Relaxed structures from a DFT study of Ir(CH2CHCH)(CO)3 adsorbed on Ir(111)

They can include metastable forms and reference structures, such as a clean host or a free molecule. Learned potentials proposed many of the starting structures, and made any amorphous part.

A slab (C6H4Ir151O3), relaxed in rev-vdW-DF2 with the first 100 atoms held:
164
Lattice="13.643 0 0 -6.8215 11.8152 0 0 0 30" pbc="T T F"
Ir 1.364 0.788 6
Ir 4.093 0.788 6
Ir 6.821 0.788 6
Ir 9.55 0.788 6
Ir 12.279 0.788 6
Ir 0 3.151 6
Ir 2.729 3.151 6
Ir 5.457 3.151 6
Ir 8.186 3.151 6
Ir 10.914 3.151 6
Ir -1.364 5.514 6
Ir 1.364 5.514 6
Ir 4.093 5.514 6
Ir 6.822 5.514 6
Ir 9.55 5.514 6
Ir -2.729 7.877 6
Ir 0 7.877 6
Ir 2.729 7.877 6
Ir 5.457 7.877 6
Ir 8.186 7.877 6
Ir -4.093 10.24 6
Ir -1.364 10.24 6
Ir 1.364 10.24 6
Ir 4.093 10.24 6
Ir 6.822 10.24 6
Ir 0 0 8.228
Ir 2.729 0 8.228
Ir 5.457 0 8.228
Ir 8.186 0 8.228
Ir 10.914 0 8.228
Ir -1.364 2.363 8.228
Ir 1.364 2.363 8.228
Ir 4.093 2.363 8.228
Ir 6.822 2.363 8.228
Ir 9.55 2.363 8.228
Ir -2.729 4.726 8.228
Ir 0 4.726 8.228
Ir 2.729 4.726 8.228
Ir 5.457 4.726 8.228
Ir 8.186 4.726 8.228
Ir -4.093 7.089 8.228
Ir -1.364 7.089 8.228
Ir 1.364 7.089 8.228
Ir 4.093 7.089 8.228
Ir 6.821 7.089 8.228
Ir -5.457 9.452 8.228
Ir -2.729 9.452 8.228
Ir 0 9.452 8.228
Ir 2.729 9.452 8.228
Ir 5.457 9.452 8.228
Ir 0 1.575 10.456
Ir 2.729 1.575 10.456
Ir 5.457 1.575 10.456
Ir 8.186 1.575 10.456
Ir 10.914 1.575 10.456
Ir -1.364 3.938 10.456
Ir 1.364 3.938 10.456
Ir 4.093 3.938 10.456
Ir 6.822 3.938 10.456
Ir 9.55 3.938 10.456
Ir -2.729 6.301 10.456
Ir 0 6.301 10.456
Ir 2.729 6.301 10.456
Ir 5.457 6.301 10.456
Ir 8.186 6.301 10.456
Ir -4.093 8.665 10.456
Ir -1.364 8.665 10.456
Ir 1.364 8.665 10.456
Ir 4.093 8.665 10.456
Ir 6.821 8.665 10.456
Ir -5.457 11.027 10.456
Ir -2.729 11.027 10.456
Ir 0 11.027 10.456
Ir 2.729 11.027 10.456
Ir 5.457 11.027 10.456
Ir 1.364 0.788 12.684
Ir 4.093 0.788 12.684
Ir 6.821 0.788 12.684
Ir 9.55 0.788 12.684
Ir 12.279 0.788 12.684
Ir 0 3.151 12.684
Ir 2.729 3.151 12.684
Ir 5.457 3.151 12.684
Ir 8.186 3.151 12.684
Ir 10.914 3.151 12.684
Ir -1.364 5.514 12.684
Ir 1.364 5.514 12.684
Ir 4.093 5.514 12.684
Ir 6.822 5.514 12.684
Ir 9.55 5.514 12.684
Ir -2.729 7.877 12.684
Ir 0 7.877 12.684
Ir 2.729 7.877 12.684
Ir 5.457 7.877 12.684
Ir 8.186 7.877 12.684
Ir -4.093 10.24 12.684
Ir -1.364 10.24 12.684
Ir 1.364 10.24 12.684
Ir 4.093 10.24 12.684
Ir 6.822 10.24 12.684
Ir 5.455 0 14.896
Ir 8.197 0.001 14.895
Ir 10.926 0.005 14.929
Ir 1.351 2.353 14.909
Ir 4.086 2.359 14.893
Ir 6.825 2.36 14.893
Ir 9.571 2.356 14.918
Ir 12.276 2.365 14.948
Ir -2.712 4.709 14.909
Ir -0.01 4.715 14.909
Ir 2.724 4.723 14.897
Ir 5.456 4.724 14.887
Ir 8.193 4.718 14.9
Ir -1.362 7.079 14.895
Ir 1.365 7.083 14.896
Ir 4.095 7.092 14.898
Ir 6.82 7.097 14.904
Ir 9.551 7.082 14.895
Ir 0.004 9.449 14.89
Ir -5.459 9.463 14.901
Ir -2.73 9.452 14.89
Ir 2.74 9.457 14.895
Ir 5.464 9.473 14.913
Ir -4.114 11.802 14.926
Ir 6.821 11.813 14.945
Ir 0.063 1.615 17.107
Ir 2.744 1.597 17.073
Ir 5.449 1.574 17.079
Ir 8.133 1.573 17.067
Ir 1.395 3.943 17.08
Ir 4.098 3.942 17.081
Ir 6.808 3.94 17.076
Ir 9.512 3.959 17.071
Ir -2.744 6.327 17.072
Ir 0.022 6.335 17.072
Ir 2.733 6.302 17.081
Ir 5.453 6.288 17.078
Ir 8.181 6.294 17.078
Ir -4.063 8.641 17.059
Ir 4.075 8.647 17.082
Ir 6.821 8.61 17.061
Ir -1.358 8.666 17.076
Ir 1.363 8.66 17.079
Ir -2.691 11.018 17.067
Ir -0.002 11.025 17.08
Ir 2.7 10.987 17.075
Ir 10.805 1.587 17.248
Ir 5.456 10.98 17.239
Ir -1.36 3.993 17.333
Ir -5.402 10.993 17.28
C -1.358 4.329 19.148
C 10.5 1.539 19.217
Ir 12.473 0.983 19.285
C 7.41 10.353 19.3
C 6.012 10.811 19.265
C -5.072 11.176 19.414
H 7.544 9.281 19.517
H 1.639 0.4 19.726
H -4.142 10.699 19.732
H 5.314 10.192 19.852
O 9.711 1.67 20.085
O -1.365 4.589 20.277
C -0.461 1.577 20.905
O 0.026 1.954 21.886

A slab (C6H4Ir151O3), relaxed in rev-vdW-DF2 with the first 100 atoms held:
164
Lattice="13.643 0 0 -6.8215 11.8152 0 0 0 30" pbc="T T F"
Ir 1.364 0.788 6
Ir 4.093 0.788 6
Ir 6.821 0.788 6
Ir 9.55 0.788 6
Ir 12.279 0.788 6
Ir 0 3.151 6
Ir 2.729 3.151 6
Ir 5.457 3.151 6
Ir 8.186 3.151 6
Ir 10.914 3.151 6
Ir -1.364 5.514 6
Ir 1.364 5.514 6
Ir 4.093 5.514 6
Ir 6.822 5.514 6
Ir 9.55 5.514 6
Ir -2.729 7.877 6
Ir 0 7.877 6
Ir 2.729 7.877 6
Ir 5.457 7.877 6
Ir 8.186 7.877 6
Ir -4.093 10.24 6
Ir -1.364 10.24 6
Ir 1.364 10.24 6
Ir 4.093 10.24 6
Ir 6.822 10.24 6
Ir 0 0 8.228
Ir 2.729 0 8.228
Ir 5.457 0 8.228
Ir 8.186 0 8.228
Ir 10.914 0 8.228
Ir -1.364 2.363 8.228
Ir 1.364 2.363 8.228
Ir 4.093 2.363 8.228
Ir 6.822 2.363 8.228
Ir 9.55 2.363 8.228
Ir -2.729 4.726 8.228
Ir 0 4.726 8.228
Ir 2.729 4.726 8.228
Ir 5.457 4.726 8.228
Ir 8.186 4.726 8.228
Ir -4.093 7.089 8.228
Ir -1.364 7.089 8.228
Ir 1.364 7.089 8.228
Ir 4.093 7.089 8.228
Ir 6.821 7.089 8.228
Ir -5.457 9.452 8.228
Ir -2.729 9.452 8.228
Ir 0 9.452 8.228
Ir 2.729 9.452 8.228
Ir 5.457 9.452 8.228
Ir 0 1.575 10.456
Ir 2.729 1.575 10.456
Ir 5.457 1.575 10.456
Ir 8.186 1.575 10.456
Ir 10.914 1.575 10.456
Ir -1.364 3.938 10.456
Ir 1.364 3.938 10.456
Ir 4.093 3.938 10.456
Ir 6.822 3.938 10.456
Ir 9.55 3.938 10.456
Ir -2.729 6.301 10.456
Ir 0 6.301 10.456
Ir 2.729 6.301 10.456
Ir 5.457 6.301 10.456
Ir 8.186 6.301 10.456
Ir -4.093 8.665 10.456
Ir -1.364 8.665 10.456
Ir 1.364 8.665 10.456
Ir 4.093 8.665 10.456
Ir 6.821 8.665 10.456
Ir -5.457 11.027 10.456
Ir -2.729 11.027 10.456
Ir 0 11.027 10.456
Ir 2.729 11.027 10.456
Ir 5.457 11.027 10.456
Ir 1.364 0.788 12.684
Ir 4.093 0.788 12.684
Ir 6.821 0.788 12.684
Ir 9.55 0.788 12.684
Ir 12.279 0.788 12.684
Ir 0 3.151 12.684
Ir 2.729 3.151 12.684
Ir 5.457 3.151 12.684
Ir 8.186 3.151 12.684
Ir 10.914 3.151 12.684
Ir -1.364 5.514 12.684
Ir 1.364 5.514 12.684
Ir 4.093 5.514 12.684
Ir 6.822 5.514 12.684
Ir 9.55 5.514 12.684
Ir -2.729 7.877 12.684
Ir 0 7.877 12.684
Ir 2.729 7.877 12.684
Ir 5.457 7.877 12.684
Ir 8.186 7.877 12.684
Ir -4.093 10.24 12.684
Ir -1.364 10.24 12.684
Ir 1.364 10.24 12.684
Ir 4.093 10.24 12.684
Ir 6.822 10.24 12.684
Ir 0.001 0.001 14.898
Ir 5.465 0.005 14.916
Ir 9.532 2.343 14.931
Ir 1.37 2.359 14.894
Ir 4.099 2.358 14.905
Ir 6.821 2.351 14.924
Ir 12.271 2.357 14.907
Ir 0.002 4.722 14.89
Ir 2.733 4.721 14.892
Ir 5.465 4.72 14.893
Ir 8.193 4.718 14.892
Ir 10.916 4.721 14.898
Ir -4.087 7.09 14.897
Ir -1.358 7.091 14.894
Ir 1.366 7.098 14.905
Ir 4.095 7.088 14.892
Ir 6.827 7.088 14.894
Ir -5.451 9.452 14.897
Ir -2.719 9.457 14.902
Ir 0.007 9.476 14.92
Ir 2.731 9.463 14.906
Ir 5.458 9.456 14.893
Ir -4.081 11.812 14.9
Ir 4.068 11.803 14.937
Ir 1.363 11.813 14.96
Ir 0.013 1.579 17.084
Ir 2.716 1.574 17.076
Ir 5.424 1.613 17.119
Ir 10.949 1.591 17.082
Ir -1.351 3.944 17.083
Ir 1.366 3.938 17.079
Ir 4.088 3.947 17.065
Ir 6.824 3.993 17.068
Ir 9.576 3.972 17.079
Ir -2.721 6.304 17.084
Ir 0.003 6.287 17.081
Ir 2.74 6.288 17.078
Ir 5.461 6.303 17.08
Ir 8.195 6.312 17.079
Ir -1.381 8.637 17.077
Ir 1.377 8.604 17.058
Ir 4.132 8.635 17.063
Ir -4.089 8.662 17.084
Ir 6.835 8.662 17.079
Ir -5.447 11.027 17.085
Ir -2.741 11.011 17.094
Ir 5.501 11.021 17.073
Ir -0.003 10.968 17.218
Ir 8.219 1.651 17.288
Ir 2.803 11.001 17.275
C 8.149 1.951 19.227
C 0.532 10.58 19.192
C 1.966 10.271 19.272
Ir 6.439 0.668 19.42
C 3.066 11.168 19.42
H 2.191 9.213 19.476
H -0.072 9.784 19.652
H 4.014 10.731 19.743
H 9.726 0.368 19.775
C 5.283 2.18 19.759
O 8.648 2.545 20.118
O 4.613 2.98 20.255
C 6.547 0.246 21.259
O -0.227 11.787 22.376

A slab (C6H4Ir151O3), relaxed in rev-vdW-DF2 with the first 100 atoms held:
164
Lattice="13.643 0 0 -6.8215 11.8152 0 0 0 30" pbc="T T F"
Ir 1.364 0.788 6
Ir 4.093 0.788 6
Ir 6.821 0.788 6
Ir 9.55 0.788 6
Ir 12.279 0.788 6
Ir 0 3.151 6
Ir 2.729 3.151 6
Ir 5.457 3.151 6
Ir 8.186 3.151 6
Ir 10.914 3.151 6
Ir -1.364 5.514 6
Ir 1.364 5.514 6
Ir 4.093 5.514 6
Ir 6.822 5.514 6
Ir 9.55 5.514 6
Ir -2.729 7.877 6
Ir 0 7.877 6
Ir 2.729 7.877 6
Ir 5.457 7.877 6
Ir 8.186 7.877 6
Ir -4.093 10.24 6
Ir -1.364 10.24 6
Ir 1.364 10.24 6
Ir 4.093 10.24 6
Ir 6.822 10.24 6
Ir 0 0 8.228
Ir 2.729 0 8.228
Ir 5.457 0 8.228
Ir 8.186 0 8.228
Ir 10.914 0 8.228
Ir -1.364 2.363 8.228
Ir 1.364 2.363 8.228
Ir 4.093 2.363 8.228
Ir 6.822 2.363 8.228
Ir 9.55 2.363 8.228
Ir -2.729 4.726 8.228
Ir 0 4.726 8.228
Ir 2.729 4.726 8.228
Ir 5.457 4.726 8.228
Ir 8.186 4.726 8.228
Ir -4.093 7.089 8.228
Ir -1.364 7.089 8.228
Ir 1.364 7.089 8.228
Ir 4.093 7.089 8.228
Ir 6.821 7.089 8.228
Ir -5.457 9.452 8.228
Ir -2.729 9.452 8.228
Ir 0 9.452 8.228
Ir 2.729 9.452 8.228
Ir 5.457 9.452 8.228
Ir 0 1.575 10.456
Ir 2.729 1.575 10.456
Ir 5.457 1.575 10.456
Ir 8.186 1.575 10.456
Ir 10.914 1.575 10.456
Ir -1.364 3.938 10.456
Ir 1.364 3.938 10.456
Ir 4.093 3.938 10.456
Ir 6.822 3.938 10.456
Ir 9.55 3.938 10.456
Ir -2.729 6.301 10.456
Ir 0 6.301 10.456
Ir 2.729 6.301 10.456
Ir 5.457 6.301 10.456
Ir 8.186 6.301 10.456
Ir -4.093 8.665 10.456
Ir -1.364 8.665 10.456
Ir 1.364 8.665 10.456
Ir 4.093 8.665 10.456
Ir 6.821 8.665 10.456
Ir -5.457 11.027 10.456
Ir -2.729 11.027 10.456
Ir 0 11.027 10.456
Ir 2.729 11.027 10.456
Ir 5.457 11.027 10.456
Ir 1.364 0.788 12.684
Ir 4.093 0.788 12.684
Ir 6.821 0.788 12.684
Ir 9.55 0.788 12.684
Ir 12.279 0.788 12.684
Ir 0 3.151 12.684
Ir 2.729 3.151 12.684
Ir 5.457 3.151 12.684
Ir 8.186 3.151 12.684
Ir 10.914 3.151 12.684
Ir -1.364 5.514 12.684
Ir 1.364 5.514 12.684
Ir 4.093 5.514 12.684
Ir 6.822 5.514 12.684
Ir 9.55 5.514 12.684
Ir -2.729 7.877 12.684
Ir 0 7.877 12.684
Ir 2.729 7.877 12.684
Ir 5.457 7.877 12.684
Ir 8.186 7.877 12.684
Ir -4.093 10.24 12.684
Ir -1.364 10.24 12.684
Ir 1.364 10.24 12.684
Ir 4.093 10.24 12.684
Ir 6.822 10.24 12.684
Ir 0.011 0.009 14.938
Ir 2.724 0.006 14.94
Ir 5.442 0 14.92
Ir 8.182 0.004 14.892
Ir 10.926 0.002 14.893
Ir 1.355 2.345 14.93
Ir 4.104 2.339 14.943
Ir -1.348 2.357 14.905
Ir 6.804 2.352 14.918
Ir 9.556 2.366 14.893
Ir -2.725 4.726 14.895
Ir 0.004 4.719 14.894
Ir 2.728 4.717 14.899
Ir 5.458 4.718 14.888
Ir 8.188 4.722 14.89
Ir -4.092 7.1 14.898
Ir -1.365 7.093 14.895
Ir 1.364 7.088 14.892
Ir 4.095 7.086 14.892
Ir 6.824 7.088 14.894
Ir -5.45 9.468 14.915
Ir -2.733 9.477 14.921
Ir -0.003 9.459 14.902
Ir 2.731 9.454 14.89
Ir 5.465 9.457 14.897
Ir 8.226 1.586 17.062
Ir 10.883 1.573 17.071
Ir 2.736 1.655 17.099
Ir 9.553 3.947 17.076
Ir -1.379 3.98 17.069
Ir 1.369 3.977 17.08
Ir 4.092 3.969 17.073
Ir 6.843 3.976 17.07
Ir -2.727 6.299 17.079
Ir 0.002 6.309 17.081
Ir 2.732 6.311 17.08
Ir 5.453 6.295 17.079
Ir 8.189 6.3 17.081
Ir -4.082 8.627 17.078
Ir -1.355 8.647 17.076
Ir 6.794 8.616 17.069
Ir 1.372 8.654 17.074
Ir 4.082 8.655 17.078
Ir 0.043 11 17.06
Ir 2.732 11.026 17.076
Ir 5.41 11.002 17.072
Ir -5.532 10.941 17.246
Ir -2.686 10.999 17.243
Ir -0.033 1.612 17.323
Ir 5.523 1.613 17.282
C -0.36 1.789 19.134
C -5.687 10.684 19.206
Ir 2.643 0.279 19.279
C 5.647 0.601 19.294
C -2.273 11.437 19.265
C 5.521 2.017 19.414
H 6.639 0.177 19.511
H 4.566 2.449 19.719
H 6.402 2.58 19.733
H -2.094 10.536 19.873
O 7.449 10.087 20.089
O -0.614 1.922 20.256
C 2.464 1.246 20.855
O 2.368 1.897 21.81

A slab (C6H4Ir151O3), relaxed in rev-vdW-DF2 with the first 100 atoms held:
164
Lattice="13.643 0 0 -6.8215 11.8152 0 0 0 30" pbc="T T F"
Ir 1.364 0.788 6
Ir 4.093 0.788 6
Ir 6.821 0.788 6
Ir 9.55 0.788 6
Ir 12.279 0.788 6
Ir 0 3.151 6
Ir 2.729 3.151 6
Ir 5.457 3.151 6
Ir 8.186 3.151 6
Ir 10.914 3.151 6
Ir -1.364 5.514 6
Ir 1.364 5.514 6
Ir 4.093 5.514 6
Ir 6.822 5.514 6
Ir 9.55 5.514 6
Ir -2.729 7.877 6
Ir 0 7.877 6
Ir 2.729 7.877 6
Ir 5.457 7.877 6
Ir 8.186 7.877 6
Ir -4.093 10.24 6
Ir -1.364 10.24 6
Ir 1.364 10.24 6
Ir 4.093 10.24 6
Ir 6.822 10.24 6
Ir 0 0 8.228
Ir 2.729 0 8.228
Ir 5.457 0 8.228
Ir 8.186 0 8.228
Ir 10.914 0 8.228
Ir -1.364 2.363 8.228
Ir 1.364 2.363 8.228
Ir 4.093 2.363 8.228
Ir 6.822 2.363 8.228
Ir 9.55 2.363 8.228
Ir -2.729 4.726 8.228
Ir 0 4.726 8.228
Ir 2.729 4.726 8.228
Ir 5.457 4.726 8.228
Ir 8.186 4.726 8.228
Ir -4.093 7.089 8.228
Ir -1.364 7.089 8.228
Ir 1.364 7.089 8.228
Ir 4.093 7.089 8.228
Ir 6.821 7.089 8.228
Ir -5.457 9.452 8.228
Ir -2.729 9.452 8.228
Ir 0 9.452 8.228
Ir 2.729 9.452 8.228
Ir 5.457 9.452 8.228
Ir 0 1.575 10.456
Ir 2.729 1.575 10.456
Ir 5.457 1.575 10.456
Ir 8.186 1.575 10.456
Ir 10.914 1.575 10.456
Ir -1.364 3.938 10.456
Ir 1.364 3.938 10.456
Ir 4.093 3.938 10.456
Ir 6.822 3.938 10.456
Ir 9.55 3.938 10.456
Ir -2.729 6.301 10.456
Ir 0 6.301 10.456
Ir 2.729 6.301 10.456
Ir 5.457 6.301 10.456
Ir 8.186 6.301 10.456
Ir -4.093 8.665 10.456
Ir -1.364 8.665 10.456
Ir 1.364 8.665 10.456
Ir 4.093 8.665 10.456
Ir 6.821 8.665 10.456
Ir -5.457 11.027 10.456
Ir -2.729 11.027 10.456
Ir 0 11.027 10.456
Ir 2.729 11.027 10.456
Ir 5.457 11.027 10.456
Ir 1.364 0.788 12.684
Ir 4.093 0.788 12.684
Ir 6.821 0.788 12.684
Ir 9.55 0.788 12.684
Ir 12.279 0.788 12.684
Ir 0 3.151 12.684
Ir 2.729 3.151 12.684
Ir 5.457 3.151 12.684
Ir 8.186 3.151 12.684
Ir 10.914 3.151 12.684
Ir -1.364 5.514 12.684
Ir 1.364 5.514 12.684
Ir 4.093 5.514 12.684
Ir 6.822 5.514 12.684
Ir 9.55 5.514 12.684
Ir -2.729 7.877 12.684
Ir 0 7.877 12.684
Ir 2.729 7.877 12.684
Ir 5.457 7.877 12.684
Ir 8.186 7.877 12.684
Ir -4.093 10.24 12.684
Ir -1.364 10.24 12.684
Ir 1.364 10.24 12.684
Ir 4.093 10.24 12.684
Ir 6.822 10.24 12.684
Ir 0.005 0 14.9
Ir 4.103 2.347 14.901
Ir -1.364 2.36 14.89
Ir 1.371 2.358 14.895
Ir 6.822 2.353 14.912
Ir 9.551 2.353 14.889
Ir -2.729 4.725 14.895
Ir 0 4.732 14.896
Ir 2.73 4.725 14.896
Ir 5.456 4.723 14.895
Ir 8.186 4.721 14.893
Ir -4.09 7.088 14.896
Ir -1.365 7.107 14.922
Ir 1.362 7.104 14.918
Ir 4.089 7.092 14.901
Ir 6.821 7.087 14.894
Ir -5.451 9.452 14.895
Ir -2.725 9.461 14.925
Ir -0.015 9.455 14.918
Ir 2.725 9.467 14.925
Ir 5.454 9.453 14.894
Ir -4.071 11.801 14.929
Ir -1.357 11.802 14.924
Ir 1.366 11.804 14.915
Ir 4.078 11.801 14.916
Ir 0.002 1.586 17.078
Ir 2.719 1.603 17.076
Ir 5.456 1.59 17.093
Ir 8.166 1.62 17.063
Ir 10.957 1.609 17.065
Ir -1.362 3.936 17.08
Ir 1.362 3.932 17.082
Ir 4.094 3.934 17.084
Ir 6.817 3.949 17.084
Ir 9.544 3.936 17.081
Ir -2.756 6.261 17.074
Ir 0.007 6.266 17.078
Ir 2.739 6.283 17.079
Ir 5.451 6.299 17.081
Ir 8.174 6.287 17.078
Ir -4.147 8.633 17.071
Ir 1.356 8.605 17.113
Ir 4.123 8.647 17.077
Ir 6.811 8.661 17.082
Ir -5.493 11.025 17.074
Ir 0.067 10.996 17.13
Ir 5.475 11.02 17.075
Ir -1.42 8.584 17.24
Ir -2.817 11.056 17.263
Ir 2.797 11.098 17.274
C 0.887 10.08 18.887
H 0.89 8.936 19.026
C 9.36 0.149 19.307
C -1.583 8.456 19.252
C 2.195 10.588 19.309
C -3.171 10.97 19.323
H 8.554 0.897 19.36
Ir -1.203 10.467 19.376
H 10.296 0.459 19.776
H 2.875 9.876 19.788
O -4.115 11.166 20.002
O -1.784 7.637 20.079
C -1.038 10.704 21.23
O -0.927 10.88 22.366
